Relaxed point defects in Lu2O3 (C2/m)

Each is one defect in a periodic cell, named by the atoms that it adds and removes. Nearby atoms may have rearranged, and its site needn't be the most stable one. Unless it was free, the lattice is the bulk crystal's, which may come from another functional.

One O vacancy (Lu30O44, charge +2), loosely relaxed in r2SCAN:
74
Lattice="5.3652 1.6934 8.2721 1.5123 6.7735 -8.2759 -6.8775 8.4668 0.0038" pbc="T T T"
O -5.33 15.19 -8.14
Lu -2.904 11.879 -7.13
Lu 0.621 8.391 -6.512
O -4.031 13.51 -5.929
O -1.551 8.492 -5.373
O 0.632 10.229 -5.449
O -1.886 11.915 -5.156
O 0.679 6.687 -5.067
Lu 2.795 6.761 -4.34
Lu -4.285 11.815 -4.22
Lu -1.324 6.755 -4.112
Lu -1.103 10.197 -4.051
Lu -0.971 13.555 -4.089
O -3.314 10.104 -3.188
O 2.818 8.373 -2.896
O 0.865 10.348 -2.874
O -4.035 13.609 -2.891
O 0.881 3.176 -2.845
O -1.143 5.171 -2.433
O -1.132 8.354 -2.448
O -1.392 11.995 -2.36
O -1.44 15.241 -2.4
Lu 0.858 4.909 -1.568
Lu 0.852 8.631 -1.586
Lu 0.693 11.962 -1.511
Lu 0.572 1.636 -1.39
Lu -2.333 6.781 -1.162
Lu 4.344 8.449 -1.177
Lu -2.424 10.18 -1.15
Lu -2.496 13.559 -1.142
O -4.409 6.771 -0.313
O -4.435 10.155 -0.309
O 2.462 11.867 -0.284
O 2.449 5.05 -0.171
O 2.432 8.508 -0.171
O 0.023 3.445 -0.077
O 0.113 6.804 -0.133
O 0.013 10.165 -0.102
O -0.008 13.572 0.038
O -2.409 5.097 0.221
O -2.403 8.477 0.232
O 4.509 10.157 0.201
O 4.448 6.792 0.254
O -2.436 11.838 0.263
Lu 2.423 6.762 1.129
Lu -4.461 8.459 1.068
Lu 2.421 3.348 1.169
Lu 2.493 10.205 1.154
Lu -0.606 8.474 1.424
Lu -0.653 5.073 1.453
Lu -0.69 11.858 1.501
Lu 6.113 6.77 1.626
O 1.269 1.677 2.333
O 1.362 11.825 2.344
O 1.34 5.08 2.361
O 1.4 8.534 2.386
O -0.869 6.808 2.764
O -0.916 10.13 2.795
O -0.922 13.488 2.855
O 3.494 6.709 3.044
O 3.401 3.306 3.159
O -3.493 8.462 3.16
Lu 1.087 3.407 4.029
Lu 1.118 6.771 4.01
Lu 1.026 10.158 4.06
Lu 4.233 5.029 4.245
Lu -2.516 10.15 4.223
O 1.974 5.114 5.147
O 1.982 8.49 5.107
O -0.561 6.853 5.425
O -0.596 10.143 5.484
O 3.934 3.252 5.898
Lu -0.867 8.472 6.832
Lu 2.957 5.085 7.131

One O vacancy (Lu30O44, charge +1, atomic moments summing to 0.5 μB), loosely relaxed in r2SCAN:
74
Lattice="5.3652 1.6934 8.2721 1.5123 6.7735 -8.2759 -6.8775 8.4668 0.0038" pbc="T T T"
O -5.341 15.199 -8.183
Lu -2.925 11.865 -7.14
Lu 0.637 8.432 -6.564
O -4.04 13.513 -5.947
O 0.613 10.249 -5.451
O -1.588 8.476 -5.334
O 0.66 6.701 -5.217
O -1.954 11.901 -5.12
Lu 2.704 6.749 -4.29
Lu -4.256 11.81 -4.241
Lu -1.016 13.554 -4.071
Lu -1.219 6.757 -4.047
Lu -1.107 10.189 -4.039
O -3.348 10.104 -3.175
O 0.892 3.234 -2.854
O 2.98 8.431 -2.938
O 0.883 10.268 -2.877
O -3.856 13.545 -2.936
O -1.22 5.106 -2.367
O -1.216 8.428 -2.374
O -1.403 15.237 -2.372
O -1.36 11.946 -2.346
Lu 0.88 8.495 -1.662
Lu 0.874 5.015 -1.646
Lu 0.714 11.899 -1.523
Lu 0.615 1.655 -1.424
Lu 4.38 8.453 -1.166
Lu -2.354 6.78 -1.138
Lu -2.399 10.151 -1.144
Lu -2.475 13.54 -1.142
O -4.412 6.769 -0.303
O -4.43 10.148 -0.298
O 2.466 11.857 -0.281
O 2.438 5.061 -0.202
O 2.427 8.487 -0.202
O 0.014 3.436 -0.069
O 0.065 6.788 -0.054
O -0.004 10.165 -0.077
O 0.013 13.549 0.025
O 4.485 10.155 0.204
O -2.426 5.09 0.258
O 4.444 6.778 0.252
O -2.432 8.467 0.275
O -2.443 11.839 0.267
Lu 2.419 3.35 1.148
Lu 2.438 6.764 1.14
Lu -4.484 8.458 1.101
Lu 2.485 10.184 1.145
Lu -0.638 5.092 1.441
Lu -0.61 8.468 1.411
Lu -0.691 11.831 1.494
Lu 6.125 6.75 1.596
O 1.264 1.692 2.331
O 1.359 11.801 2.338
O 1.358 5.095 2.35
O 1.391 8.514 2.371
O -0.903 6.806 2.782
O -0.929 10.12 2.807
O -0.927 13.477 2.841
O 3.508 6.741 3.073
O 3.402 3.318 3.151
O -3.537 8.463 3.195
Lu 1.096 3.414 4.015
Lu 1.124 6.776 4.017
Lu 1.05 10.146 4.052
Lu 4.239 5.037 4.24
Lu -2.545 10.143 4.225
O 1.957 5.105 5.145
O 1.998 8.483 5.109
O -0.559 6.824 5.43
O -0.586 10.14 5.47
O 3.969 3.283 5.904
Lu -0.85 8.463 6.815
Lu 2.967 5.093 7.128

One O vacancy (Lu30O44), loosely relaxed in r2SCAN:
74
Lattice="5.3652 1.6934 8.2721 1.5123 6.7735 -8.2759 -6.8775 8.4668 0.0038" pbc="T T T"
Lu -2.939 11.856 -7.139
Lu 0.794 8.462 -6.746
O -4.024 13.554 -5.944
O 0.577 6.771 -5.431
O 0.576 10.152 -5.435
O -1.915 11.848 -5.156
O -1.934 8.459 -5.149
Lu -4.237 11.85 -4.25
Lu 2.621 6.774 -4.24
Lu -1.128 6.77 -4.019
Lu -1.124 10.157 -4.024
Lu -1.116 13.539 -4.017
O 3.462 8.463 -3.141
O -3.437 10.16 -3.123
O -3.438 13.552 -3.127
O 0.948 3.387 -2.836
O 0.935 6.784 -2.83
O 0.938 10.146 -2.836
O -1.325 5.077 -2.333
O -1.344 8.466 -2.323
O -1.321 11.852 -2.33
O -1.317 15.236 -2.323
Lu 0.719 5.081 -1.531
Lu 0.69 8.469 -1.501
Lu -6.14 10.159 -1.522
Lu 0.728 11.853 -1.541
Lu -2.416 6.785 -1.125
Lu 4.465 8.466 -1.137
Lu -2.414 10.147 -1.123
Lu -2.425 13.551 -1.142
O 2.445 5.084 -0.271
O -4.396 6.811 -0.258
O 2.445 8.466 -0.279
O -4.395 10.121 -0.255
O 2.444 11.848 -0.27
O 0.028 3.375 0.009
O -0.033 6.769 -0.003
O 6.859 8.468 -0.018
O -0.027 10.163 -0.004
O 0.028 13.558 0.007
O -2.447 5.07 0.255
O 4.431 6.772 0.269
O 4.43 10.163 0.267
O -2.446 11.864 0.259
Lu 2.426 3.384 1.135
Lu 2.416 6.779 1.136
Lu 2.415 10.156 1.136
Lu -4.414 8.466 1.166
Lu -0.732 5.078 1.534
Lu 6.164 6.773 1.524
Lu -0.811 8.466 1.53
Lu -0.725 11.852 1.531
O 1.34 1.685 2.328
O 1.325 5.078 2.317
O 1.284 8.466 2.296
O 1.329 11.857 2.319
O -0.934 6.769 2.843
O -0.932 10.163 2.841
O -0.934 13.551 2.842
O 3.451 3.392 3.118
O 3.433 6.778 3.12
O -3.371 8.465 3.108
Lu 1.126 3.382 4.019
Lu 1.12 6.776 4.015
Lu 1.124 10.16 4.018
Lu 4.247 5.084 4.248
Lu -2.627 10.166 4.26
O 1.913 5.077 5.147
O 1.926 8.464 5.143
O -0.569 6.78 5.438
O -0.57 10.163 5.437
O 4.048 3.394 5.949
Lu -0.777 8.473 6.75
Lu 2.935 5.076 7.126

N in place of one O atom (Lu30NO44, charge +1, atomic moments summing to 1.5 μB), loosely relaxed in r2SCAN:
75
Lattice="5.3652 1.6934 8.2721 1.5123 6.7735 -8.2759 -6.8775 8.4668 0.0038" pbc="T T T"
Lu -2.946 11.85 -7.141
Lu 0.763 8.537 -6.71
O -4.047 13.566 -5.969
O 0.576 6.772 -5.485
O 0.571 10.197 -5.427
O -1.915 8.477 -5.153
O -1.938 11.861 -5.149
Lu 2.63 6.769 -4.269
Lu -4.222 11.851 -4.255
Lu -1.127 6.777 -4.037
Lu -1.13 10.169 -4.015
Lu -1.121 13.536 -4.019
O 3.426 8.464 -3.156
O -3.458 10.165 -3.113
O -3.436 13.557 -3.131
O 0.937 3.421 -2.862
O 0.924 6.782 -2.873
O 0.937 10.156 -2.848
O -1.329 5.084 -2.329
O -1.34 8.47 -2.331
O -1.33 11.852 -2.319
O -1.315 15.249 -2.311
Lu -6.124 10.234 -1.567
Lu 0.722 5.109 -1.535
Lu 0.707 8.466 -1.542
Lu 0.723 11.828 -1.522
Lu 4.384 8.464 -1.19
Lu -2.421 6.779 -1.145
Lu -2.421 10.156 -1.137
Lu -2.422 13.542 -1.141
O 2.453 5.084 -0.276
O -4.442 6.801 -0.26
O 2.427 8.466 -0.277
O -4.441 10.139 -0.256
O 2.459 11.844 -0.27
O -0.008 3.394 -0.012
O 0.002 6.775 -0.008
N -6.876 8.468 0.001
O 0.001 10.159 0.004
O 0.009 13.538 0.006
O -2.455 5.091 0.265
O 4.444 6.794 0.252
O -2.423 8.468 0.271
O 4.445 10.133 0.255
O -2.449 11.849 0.271
Lu 2.425 3.392 1.136
Lu 2.424 6.777 1.131
Lu 2.423 10.155 1.139
Lu -4.38 8.468 1.186
Lu -0.719 5.105 1.518
Lu -0.706 8.467 1.539
Lu -0.72 11.825 1.533
Lu 6.129 6.699 1.559
O 1.319 1.684 2.306
O 1.334 5.08 2.314
O 1.343 8.464 2.326
O 1.332 11.852 2.322
O -0.933 6.776 2.844
O -0.92 10.151 2.869
O -0.934 13.515 2.856
O 3.44 3.377 3.124
O 3.462 6.768 3.108
O -3.419 8.469 3.15
Lu 1.125 3.397 4.015
Lu 1.135 6.763 4.009
Lu 1.13 10.16 4.031
Lu 4.225 5.08 4.251
Lu -2.627 10.166 4.264
O 1.943 5.072 5.143
O 1.916 8.458 5.147
O -0.567 6.736 5.423
O -0.573 10.16 5.48
O 4.05 3.367 5.966
Lu -0.76 8.396 6.707
Lu 2.951 5.084 7.135

N in place of one O atom (Lu30NO44, atomic moments summing to 0.7 μB), loosely relaxed in r2SCAN:
75
Lattice="5.3652 1.6934 8.2721 1.5123 6.7735 -8.2759 -6.8775 8.4668 0.0038" pbc="T T T"
Lu -2.943 11.847 -7.135
Lu 0.796 8.489 -6.721
O -4.027 13.528 -5.933
O 0.578 6.768 -5.443
O 0.581 10.177 -5.426
O -1.916 11.842 -5.153
O -1.918 8.463 -5.149
Lu -4.235 11.846 -4.251
Lu 2.641 6.767 -4.249
Lu -1.122 6.771 -4.021
Lu -1.121 10.156 -4.019
Lu -1.126 13.537 -4.024
O 3.447 8.466 -3.14
O -3.439 10.151 -3.126
O -3.444 13.538 -3.119
O 0.936 3.404 -2.851
O 0.941 6.777 -2.845
O 0.943 10.15 -2.84
O -1.327 5.084 -2.325
O -1.327 8.461 -2.322
O -1.327 11.843 -2.322
O -1.333 15.221 -2.343
Lu 0.725 5.087 -1.531
Lu 0.726 8.463 -1.528
Lu -6.163 10.184 -1.548
Lu 0.728 11.842 -1.531
Lu 4.464 8.466 -1.163
Lu -2.427 6.776 -1.14
Lu -2.426 10.15 -1.139
Lu -2.417 13.542 -1.138
O 2.455 5.083 -0.271
O -4.446 6.777 -0.269
O 2.458 8.464 -0.274
O -4.444 10.15 -0.269
O 2.456 11.842 -0.269
O -0.004 3.404 -0.005
O 0.002 6.776 -0.002
O 0.002 10.15 -0.002
O 0.005 13.523 0
O -2.452 5.085 0.265
O 4.449 6.779 0.264
O -2.454 8.464 0.27
O 4.449 10.15 0.265
O -2.451 11.843 0.265
Lu 2.422 3.388 1.135
Lu 2.431 6.775 1.134
Lu 2.431 10.151 1.137
Lu -4.46 8.462 1.157
Lu -0.724 5.084 1.526
Lu 6.166 6.742 1.544
Lu -0.724 8.462 1.526
Lu -0.722 11.837 1.527
O 1.337 1.707 2.337
O 1.331 5.084 2.318
O 1.33 8.464 2.318
O 1.331 11.842 2.32
O -0.939 6.775 2.838
O -0.936 10.149 2.843
O -0.928 13.521 2.846
O 3.45 3.389 3.113
O 3.448 6.775 3.118
O -3.44 8.462 3.132
Lu 1.129 3.391 4.02
Lu 1.124 6.77 4.015
Lu 1.125 10.155 4.018
Lu 4.242 5.08 4.246
Lu -2.64 10.161 4.245
O 1.923 5.085 5.148
O 1.922 8.462 5.145
O -0.577 6.751 5.423
O -0.573 10.159 5.44
O 4.031 3.4 5.928
Lu -0.795 8.438 6.72
Lu 2.949 5.081 7.132
N -1.513 10.158 8.274

N in place of one O atom (Lu30NO44, charge +3, atomic moments summing to 1.6 μB), loosely relaxed in r2SCAN:
75
Lattice="5.3652 1.6934 8.2721 1.5123 6.7735 -8.2759 -6.8775 8.4668 0.0038" pbc="T T T"
O -5.277 15.179 -8.173
Lu -2.844 11.873 -7.176
Lu 0.763 8.363 -6.682
O -3.958 13.472 -5.928
O 0.646 10.026 -5.422
O -1.509 11.893 -5.382
O -1.829 8.498 -5.285
O 0.707 6.719 -5.162
Lu 2.826 6.754 -4.388
Lu -4.337 11.804 -4.285
Lu -1.262 6.774 -4.152
Lu -1.111 10.178 -4.081
Lu -0.958 13.572 -4.07
O -3.301 10.168 -3.219
O 2.815 8.393 -2.954
O 0.902 10.498 -2.957
O 0.87 3.046 -2.945
O -4.063 13.574 -2.938
O -1.091 5.13 -2.488
O -1.097 8.422 -2.495
O -1.404 12.026 -2.406
O -1.462 15.249 -2.415
Lu 0.897 4.704 -1.672
Lu 0.92 8.815 -1.737
Lu 0.689 12.02 -1.506
Lu -6.25 10.004 -1.449
Lu -2.421 6.771 -1.269
Lu 4.302 8.427 -1.198
Lu -2.381 10.202 -1.185
Lu -2.533 13.573 -1.174
N 0.14 6.778 -0.87
O -4.407 6.759 -0.348
O -4.394 10.139 -0.349
O 2.488 11.879 -0.325
O 2.391 5.077 -0.196
O 2.359 8.453 -0.215
O 0.004 3.302 -0.097
O 0.018 10.214 -0.117
O -0.005 13.603 0.011
O -2.328 5.116 0.121
O -2.344 8.438 0.161
O 4.458 10.102 0.219
O -2.45 11.869 0.231
O 4.453 6.79 0.252
O 0.154 6.724 0.411
Lu -4.4 8.448 1.039
Lu 2.4 3.342 1.129
Lu 2.441 10.196 1.104
Lu 2.464 6.762 1.171
Lu -0.691 11.935 1.459
Lu 6.17 6.787 1.564
Lu -0.7 8.614 1.551
Lu -0.906 5.017 1.717
O 1.354 1.632 2.272
O 1.343 8.541 2.336
O 1.375 11.923 2.295
O 1.241 5.058 2.355
O -0.854 6.89 2.821
O -0.893 10.269 2.816
O -0.948 13.549 2.808
O 3.385 3.322 3.131
O 3.454 6.731 3.062
O -3.42 8.478 3.117
Lu 1.138 3.426 3.976
Lu 1.131 6.781 3.995
Lu 1.128 10.188 4.004
Lu 4.21 5.04 4.204
Lu -2.509 10.176 4.222
O 2.03 5.117 5.121
O 2.01 8.493 5.056
O -0.548 6.871 5.42
O -0.551 10.089 5.429
O 3.943 3.206 5.905
Lu -0.87 8.471 6.801
Lu 3 5.037 7.117

N in place of one O atom (Lu30NO44, charge +2, atomic moments summing to 0.8 μB), loosely relaxed in r2SCAN:
75
Lattice="5.3652 1.6934 8.2721 1.5123 6.7735 -8.2759 -6.8775 8.4668 0.0038" pbc="T T T"
O 1.527 6.772 -8.171
Lu -2.919 11.835 -7.119
Lu 0.901 8.569 -6.868
O -4.018 13.582 -5.917
O 0.581 10.136 -5.453
O -1.974 8.475 -5.146
O -1.894 11.841 -5.146
O 0.736 6.78 -4.713
Lu -4.229 11.875 -4.254
Lu 2.985 6.777 -4.248
Lu -1.451 6.773 -3.966
Lu -1.107 10.143 -4.038
Lu -1.075 13.51 -3.996
N 0.822 6.757 -3.321
O 3.521 8.501 -3.108
O -3.557 10.172 -3.072
O -3.362 13.522 -3.105
O 0.936 3.456 -2.86
O 0.941 10.124 -2.854
O -1.365 5.077 -2.306
O -1.365 8.467 -2.325
O -1.307 11.821 -2.321
O -1.305 15.241 -2.302
Lu -6.054 10.191 -1.619
Lu 0.744 11.822 -1.551
Lu 0.676 5.06 -1.5
Lu 0.67 8.509 -1.49
Lu -2.44 10.17 -1.151
Lu -2.431 6.767 -1.075
Lu 4.498 8.473 -1.109
Lu -2.393 13.553 -1.118
O 2.445 5.089 -0.304
O 2.45 8.451 -0.314
O 2.438 11.849 -0.262
O -4.434 6.764 -0.24
O -4.438 10.177 -0.239
O -0.019 6.768 -0.094
O 0.025 3.387 -0.003
O 0.031 10.108 -0.031
O -0.008 13.596 0.039
O -2.438 5.056 0.277
O 4.449 6.784 0.308
O -2.442 8.478 0.272
O 4.446 10.158 0.305
O -2.425 11.857 0.266
Lu 2.467 3.41 1.146
Lu 2.428 6.776 1.121
Lu -4.447 8.473 1.123
Lu 2.415 10.146 1.122
Lu -0.721 11.858 1.543
Lu -0.644 15.16 1.47
Lu -0.738 5.081 1.558
Lu -0.743 8.479 1.56
O 1.353 1.671 2.348
O 1.326 5.077 2.307
O 1.327 8.454 2.311
O 1.327 11.861 2.326
O -0.917 6.765 2.838
O -0.915 10.173 2.842
O -0.928 13.553 2.839
O 3.472 3.394 3.124
O 3.428 6.769 3.109
O -3.346 8.465 3.129
Lu 1.139 3.366 4.016
Lu 1.091 6.742 3.999
Lu 1.088 10.189 4.001
Lu 4.24 5.094 4.244
Lu -2.591 10.192 4.281
O 1.902 5.066 5.144
O 1.848 8.461 5.173
O -0.58 6.748 5.435
O -0.587 10.152 5.43
O 4.094 3.409 5.976
Lu -0.743 8.451 6.708
Lu 2.916 5.066 7.115

One interstitial H atom (HLu30O45, charge +1), loosely relaxed in r2SCAN:
76
Lattice="5.3652 1.6934 8.2721 1.5123 6.7735 -8.2759 -6.8775 8.4668 0.0038" pbc="T T T"
Lu -2.935 11.869 -7.145
Lu 0.753 8.502 -6.736
O -4.048 13.57 -5.975
O 0.57 6.783 -5.456
O 0.587 10.192 -5.437
O -1.88 8.486 -5.167
O -1.898 11.865 -5.165
Lu 2.579 6.772 -4.276
Lu -4.228 11.859 -4.261
Lu -1.134 6.777 -4.031
Lu -1.12 10.167 -4.025
Lu -1.084 13.499 -3.977
O 3.449 8.452 -3.185
O -3.401 13.574 -3.175
O -3.423 10.173 -3.133
O 0.942 3.424 -2.862
O 0.928 6.775 -2.865
O 0.953 10.169 -2.86
O -1.322 15.257 -2.395
O -1.34 5.102 -2.334
O -1.339 8.478 -2.281
O -1.316 11.854 -2.337
Lu 0.739 8.475 -1.577
Lu -6.168 10.208 -1.562
Lu 0.705 5.095 -1.527
Lu 0.739 11.852 -1.533
Lu 4.43 8.477 -1.184
Lu -2.414 13.548 -1.152
Lu -2.412 6.794 -1.122
Lu -2.413 10.156 -1.124
O 2.456 5.09 -0.293
O -4.444 6.758 -0.325
O 2.442 8.48 -0.29
O -4.438 10.196 -0.321
O 2.458 11.867 -0.274
O -0.019 3.405 -0.021
O -0.004 6.791 -0.03
O -6.813 8.477 0.002
O 0.003 10.167 -0.029
O -0.024 13.556 -0.031
O 4.445 6.796 0.213
O 4.443 10.157 0.224
O -2.446 5.097 0.263
O -2.445 11.861 0.256
O -2.513 8.468 0.42
Lu -4.691 8.478 0.975
Lu 2.427 3.4 1.12
Lu 2.452 6.778 1.117
Lu 2.457 10.177 1.13
Lu -0.585 8.48 1.434
Lu -0.735 5.114 1.537
Lu 6.12 6.758 1.533
Lu -0.722 11.849 1.525
O 1.319 1.69 2.289
O 1.331 5.108 2.305
H -2.839 8.429 2.271
O 1.392 8.477 2.319
O 1.337 11.858 2.311
O -0.953 6.845 2.813
O -0.939 10.125 2.811
O -0.926 13.534 2.833
O 3.454 3.395 3.102
O 3.495 6.779 3.079
O -3.398 8.475 3.065
Lu 1.137 3.403 3.999
Lu 1.133 6.786 4.008
Lu 1.135 10.176 4.016
Lu 4.242 5.099 4.233
Lu -2.589 10.227 4.28
O 1.936 5.093 5.128
O 1.936 8.48 5.133
O -0.569 6.76 5.411
O -0.571 10.189 5.42
O 4.036 3.391 5.916
Lu -0.805 8.462 6.702
Lu 2.948 5.105 7.123

One interstitial H atom (HLu60O90, charge -1), relaxed in r2SCAN:
151
Lattice="-5.3652 8.4668 -8.2721 -5.3652 -8.4668 -8.2721 -13.7549 0 0.0076" pbc="T T T"
O -20.064 0 -16.276
Lu -22.083 -0.008 -15.418
Lu -18.328 0.009 -15.016
O -9.425 -1.695 -14.222
O -16.269 -0.011 -14.229
O -9.373 1.691 -14.231
O -18.544 -1.684 -13.716
O -11.658 0.044 -13.714
O -18.541 1.691 -13.7
O -14.075 -1.689 -13.466
O -21.047 -0.015 -13.422
O -14.199 1.691 -13.411
Lu -9.583 -3.402 -12.522
Lu -16.494 -1.71 -12.517
Lu -9.618 0.012 -12.53
Lu -16.459 1.691 -12.523
Lu -9.618 3.369 -12.529
Lu -13.387 -3.41 -12.304
Lu -20.226 -1.695 -12.299
Lu -13.357 0.01 -12.299
Lu -20.262 1.689 -12.297
Lu -13.357 3.372 -12.3
O -8.761 -5.115 -11.413
O -15.635 -3.392 -11.438
O -8.897 -1.682 -11.363
O -15.671 -0.018 -11.403
O -8.764 1.691 -11.424
O -15.671 3.401 -11.403
O -8.898 5.064 -11.363
O -18.179 -4.87 -11.075
O -11.303 -3.422 -11.126
O -18.177 -1.678 -11.1
O -11.316 0.043 -11.117
O -18.177 1.691 -11.116
O -11.315 3.338 -11.118
O -18.177 5.059 -11.099
O -13.573 -5.108 -10.597
O -20.483 -3.341 -10.589
O -13.547 -1.705 -10.607
O -20.449 -0.013 -10.594
O -13.598 1.691 -10.604
O -20.45 3.395 -10.594
O -13.547 5.088 -10.607
Lu -11.473 -1.688 -9.871
Lu -11.472 5.069 -9.872
Lu -11.516 -5.084 -9.797
Lu -18.391 0.014 -9.797
Lu -18.392 3.368 -9.796
Lu -18.46 -3.321 -9.705
Lu -11.59 1.691 -9.719
Lu -18.46 6.703 -9.705
Lu -14.675 -6.776 -9.402
Lu -7.746 -5.083 -9.417
Lu -14.676 -3.398 -9.434
Lu -7.816 -1.68 -9.42
Lu -14.636 -0.012 -9.402
Lu -7.788 1.691 -9.412
Lu -14.637 3.395 -9.403
Lu -7.815 5.062 -9.42
Lu -14.676 6.78 -9.433
O -9.768 -5.087 -8.559
O -9.796 1.692 -8.561
O -16.71 -6.775 -8.549
O -16.67 -3.376 -8.539
O -9.808 -1.7 -8.535
O -16.655 0.008 -8.537
O -16.656 3.376 -8.537
O -9.808 5.083 -8.535
O -16.671 6.759 -8.539
O -12.228 -6.775 -8.265
O -5.373 -5.035 -8.262
O -12.227 -3.437 -8.303
O -12.252 -0.049 -8.305
O -5.39 1.691 -8.294
O -12.251 3.433 -8.306
O -12.226 6.82 -8.303
O -5.373 8.417 -8.262
O -5.352 -1.646 -8.235
O -5.353 5.028 -8.236
O -7.798 -6.776 -8.01
O -14.699 -5.084 -8.004
O -7.798 -3.376 -8.024
O -14.695 -1.716 -8.008
O -7.825 0.002 -7.997
O -14.64 1.691 -8.011
O -7.824 3.381 -7.997
O -14.695 5.098 -8.008
O -7.798 6.758 -8.024
Lu -9.804 -6.775 -7.144
Lu -16.717 -5.076 -7.144
Lu -9.799 -3.397 -7.139
Lu -16.695 -1.691 -7.122
Lu -9.846 0.003 -7.134
Lu -16.655 1.692 -7.129
Lu -9.845 3.38 -7.134
Lu -16.694 5.075 -7.122
Lu -9.798 6.781 -7.139
Lu -6.015 -6.776 -6.837
Lu -12.901 -1.758 -6.844
Lu -12.901 5.14 -6.844
Lu -12.963 -5.094 -6.743
Lu -6.135 -3.395 -6.685
Lu -6.084 0.005 -6.749
Lu -6.084 3.378 -6.749
Lu -6.135 6.778 -6.685
Lu -13.125 1.69 -6.487
O -10.904 -5.074 -5.957
O -10.882 -1.728 -5.96
O -10.97 1.692 -6.004
O -10.882 5.11 -5.959
O -4.06 -3.39 -5.949
O -4.017 0.042 -5.948
O -4.016 3.34 -5.947
O -13.21 -0.209 -5.476
O -13.21 3.591 -5.477
O -6.293 -5.128 -5.442
O -13.179 -3.4 -5.444
O -6.289 -1.664 -5.423
O -6.31 1.691 -5.426
O -6.288 5.046 -5.423
O -15.452 1.69 -5.254
O -8.711 -3.395 -5.194
O -8.825 0.028 -5.154
O -8.822 3.355 -5.155
O -15.682 -5.072 -5.15
O -15.736 -1.712 -5.109
O -15.736 5.092 -5.108
Lu -4.217 -1.682 -4.25
Lu -11.209 0.026 -4.266
Lu -11.21 3.356 -4.266
Lu -11.13 -3.374 -4.245
Lu -4.265 1.691 -4.25
H -12.773 1.69 -4.142
Lu -14.86 -3.391 -4.028
Lu -8.022 -1.674 -4.033
Lu -14.817 -0.019 -4.015
Lu -8.003 1.691 -4.022
Lu -14.817 3.399 -4.015
O -10.271 -1.692 -3.166
O -3.396 0.031 -3.141
O -10.415 1.692 -3.043
O -5.939 -1.663 -2.855
O -12.813 -0.215 -2.802
O -5.93 1.691 -2.844
O -15.118 -1.743 -2.318
O -8.208 0.024 -2.325
O -14.997 1.691 -2.322
Lu -12.866 1.692 -1.798
Lu -6.151 -0.001 -1.525
Lu -2.381 -0.001 -1.145
O -4.403 0.003 -0.287

Mg in place of one Lu atom (Lu29MgO45, charge -1), loosely relaxed in r2SCAN:
75
Lattice="5.3652 1.6934 8.2721 1.5123 6.7735 -8.2759 -6.8775 8.4668 0.0038" pbc="T T T"
Lu -2.937 11.925 -7.131
Lu 0.806 8.457 -6.766
O -4.048 13.545 -5.93
O 0.559 6.773 -5.463
O 0.559 10.155 -5.449
O -1.948 8.472 -5.138
O -1.92 11.857 -5.146
Lu 2.687 6.777 -4.351
Lu -4.245 11.864 -4.258
Lu -1.118 6.778 -4.026
Lu -1.125 10.164 -4.021
Lu -1.126 13.56 -4.033
O 3.469 8.463 -3.134
O -3.446 10.163 -3.116
O -3.434 13.547 -3.126
O 0.961 6.776 -2.869
O 0.945 3.372 -2.84
O 0.945 10.161 -2.843
O -1.317 5.093 -2.329
O -1.314 8.464 -2.331
O -1.321 11.845 -2.323
O -1.32 15.22 -2.333
Lu 0.744 5.085 -1.556
Lu 0.747 8.457 -1.541
Lu -6.143 10.139 -1.509
Lu 0.732 11.862 -1.535
Lu -2.452 6.799 -1.123
Lu 4.501 8.469 -1.117
Lu -2.449 10.138 -1.122
Lu -2.423 13.537 -1.143
O 2.446 5.034 -0.267
O 2.464 8.466 -0.264
O 2.45 11.9 -0.265
O -4.445 6.869 -0.21
O -4.444 10.059 -0.208
O 6.678 8.467 -0.108
O -0.004 3.381 -0.01
O 0.055 6.763 0.002
O 0.054 10.174 0.015
O 0 13.55 -0.004
O -2.442 5.11 0.262
O 4.412 6.74 0.273
O -2.392 8.468 0.259
O 4.412 10.196 0.272
O -2.445 11.827 0.261
Lu 2.424 3.316 1.138
Lu 2.411 6.754 1.128
Mg -4.249 8.461 1.13
Lu 2.411 10.181 1.125
Lu -0.71 5.071 1.521
Lu 6.177 6.788 1.5
Lu -0.715 8.467 1.533
Lu -0.722 11.861 1.532
O 1.313 1.708 2.347
O 1.33 5.058 2.326
O 1.335 8.47 2.33
O 1.324 11.877 2.327
O -0.923 6.764 2.838
O -0.928 10.165 2.835
O -0.95 13.562 2.829
O 3.458 3.387 3.115
O 3.417 6.775 3.137
O -3.424 8.466 3.096
Lu 1.129 3.37 4.018
Lu 1.127 6.771 4.02
Lu 1.125 10.17 4.013
Lu 4.244 5.079 4.248
Lu -2.646 10.151 4.244
O 1.921 5.08 5.151
O 1.906 8.474 5.159
O -0.568 6.789 5.441
O -0.576 10.162 5.424
O 4.044 3.412 5.94
Lu -0.775 8.491 6.761
Lu 2.948 5.093 7.134
